Relaxed structures from a DFT study of C on O's site next to interstitial Ga in Ga2O3 (C2/m); on the Ga site with 4 O at 1.84 to 1.87 Å and the O site with 3 Ga at 1.84 to 1.94 Å

They can include metastable forms, forms that only their symmetry keeps from distorting, and reference structures, such as a clean host or a free molecule. Many lattices were held, and may come from another functional. Learned potentials proposed many of the starting structures, and made any amorphous part.

A supercell with the defect (1 C, 69 Ga and 101 O atoms, charge +1), relaxed in r2SCAN:
171
Lattice="-3.3507 -4.5598 -11.2842 -1.3888 -12.1593 5.641 -10.8679 6.0797 -5.6454" pbc="T T T"
Ga -13.43 1.559 -15.242
O -13.056 -4.555 -13.503
O -13.038 -1.508 -13.485
O -13.031 1.535 -13.467
Ga -10.174 -3.054 -12.962
Ga -10.175 -0.022 -12.959
O -9.168 -4.568 -12.685
O -9.178 -1.538 -12.655
Ga -13.413 -6.081 -12.367
Ga -13.406 -3.028 -12.359
Ga -13.387 0.009 -12.318
O -11.552 -6.083 -11.661
O -5.28 -4.483 -11.707
O -11.544 -3.01 -11.688
O -11.509 0 -11.646
O -7.2 -6.077 -10.97
O -13.595 -7.585 -10.92
O -13.59 -4.577 -10.925
O -7.415 -3.09 -10.908
O -13.579 -1.514 -10.939
Ga -5.156 -6.077 -10.693
Ga -11.673 -10.677 -10.255
Ga -11.757 -7.698 -10.322
Ga -11.752 -4.47 -10.329
Ga -5.539 -3.017 -10.251
Ga -11.68 1.515 -10.27
Ga -11.688 -1.498 -10.244
O -9.87 -7.682 -10.065
O -9.866 -4.484 -10.072
O -3.512 -6.076 -9.891
O -9.783 -1.521 -9.93
O -9.775 1.522 -9.921
Ga -8.792 -9.103 -9.632
Ga -8.799 -3.055 -9.632
Ga -8.785 -0.005 -9.626
Ga -9.766 -6.081 -9.155
O -12.054 -12.185 -9.088
O -12.102 -9.165 -9.102
O -5.818 -7.518 -9.072
O -11.766 -6.083 -9.059
Ga -7.11 -6.075 -9.101
O -5.826 -4.63 -9.066
O -12.096 -3.012 -9.098
O -5.905 -1.526 -9.088
O -12.049 0.015 -9.088
O -12.055 3.03 -9.116
O -8.311 -9.165 -7.866
O -8.312 -3.002 -7.867
O -8.281 -0.01 -7.862
O -8.303 -12.173 -7.849
C -8.429 -6.081 -7.843
Ga -11.466 2.99 -7.405
Ga -5.45 -13.662 -7.305
Ga -5.457 -10.642 -7.304
Ga -11.607 -9.153 -7.333
Ga -11.615 -3.026 -7.325
Ga -5.466 -1.504 -7.307
Ga -11.573 -0.012 -7.317
Ga -5.382 -7.607 -7.228
Ga -11.621 -6.086 -7.169
Ga -5.377 -4.53 -7.225
O -4.45 -12.152 -7.013
O -10.584 -10.654 -7.029
O -4.43 -9.14 -7.022
O -10.65 -7.636 -6.979
O -4.416 -6.07 -6.993
O -10.651 -4.538 -6.976
O -4.421 -2.997 -7.034
O -10.586 -1.529 -7.028
O -10.529 1.475 -7.031
O -10.592 4.555 -6.986
Ga -8.662 -13.682 -6.692
Ga -8.672 -10.651 -6.702
Ga -8.662 -7.62 -6.681
Ga -8.661 -4.542 -6.677
Ga -2.527 -3.02 -6.677
Ga -8.673 -1.52 -6.699
Ga -8.628 1.5 -6.708
O -6.777 -13.681 -5.996
O -6.782 -10.644 -5.998
O -12.918 -9.124 -6.005
O -6.727 -7.626 -5.953
O -12.968 -6.076 -5.96
O -6.725 -4.529 -5.952
O -6.779 -1.521 -5.993
O -6.764 1.514 -6.005
O -8.837 -12.17 -5.293
O -8.83 -9.11 -5.303
O -2.71 -4.559 -5.286
O -8.832 -3.053 -5.3
O -2.719 -1.519 -5.29
O -8.83 -0.011 -5.295
O -8.806 3.02 -5.311
O -8.818 -6.082 -5.186
Ga -6.959 -12.146 -4.602
Ga -6.937 -9.107 -4.59
Ga -13.093 -7.605 -4.61
Ga -6.953 -6.076 -4.563
Ga -6.933 -3.044 -4.583
Ga -6.943 -0.018 -4.594
Ga -6.923 3.022 -4.608
O -5.033 -15.214 -4.251
O -5.054 -12.153 -4.27
O -5.027 -9.115 -4.261
O -11.196 -7.601 -4.251
O -11.194 -4.569 -4.253
O -5.021 -3.037 -4.262
O -11.169 -1.529 -4.278
O -5.034 0 -4.271
O -11.152 1.529 -4.263
O -5.034 -6.078 -4.244
Ga -4.072 -13.671 -3.968
Ga -4.058 -10.636 -3.969
Ga -10.167 -9.113 -4.005
Ga -4.031 -7.594 -3.969
Ga -10.18 -6.087 -3.969
Ga -4.033 -4.56 -3.967
Ga -10.174 -3.056 -4.002
Ga -4.039 -1.517 -3.969
Ga -10.168 -0.013 -3.995
Ga -10.086 3.004 -3.974
O -7.311 -10.629 -3.444
O -7.29 -7.606 -3.412
O -7.293 -4.547 -3.413
O -7.301 -1.526 -3.43
O -7.308 1.512 -3.448
O -3.538 -13.654 -2.211
O -3.542 -10.653 -2.205
O -9.718 -9.123 -2.222
O -3.556 -7.601 -2.196
O -9.739 -6.103 -2.197
O -3.557 -4.56 -2.192
O -9.702 -3.041 -2.224
O -3.535 -1.517 -2.202
O -3.563 1.517 -2.197
Ga -6.829 -10.627 -1.674
Ga -6.803 -7.591 -1.652
Ga -6.801 -4.546 -1.656
Ga -6.831 -1.523 -1.648
O -5.845 -12.153 -1.389
O -5.821 -9.121 -1.369
O -11.936 -4.519 -1.377
O -5.805 -3.025 -1.384
O -5.816 -6.067 -1.347
Ga -10.043 -4.569 -1.086
Ga -3.912 -3.041 -1.052
Ga -3.922 0.001 -1.053
Ga -3.962 -12.154 -1.037
Ga -3.926 -9.121 -1.043
Ga -10.039 -7.618 -1.046
Ga -3.913 -6.082 -1.045
O -8.151 -7.612 -0.361
O -2.029 -6.074 -0.355
O -8.188 -4.593 -0.403
O -1.922 -3.112 -0.428
O -2.059 -9.109 -0.346
O -10.205 -6.086 0.336
O -4.112 -10.629 0.356
O -4.091 -7.578 0.36
O -4.056 -4.504 0.381
Ga -2.209 -7.598 1.047
Ga -2.179 -4.578 1.029
Ga -2.231 -10.616 1.05
O -6.42 -9.115 1.378
O -6.426 -6.08 1.362
Ga -5.434 -10.638 1.671
Ga -5.424 -7.593 1.663
O -2.588 -12.154 2.183
O -2.583 -9.108 2.212
O -2.548 -6.064 2.201
Ga -1.996 -12.119 3.89
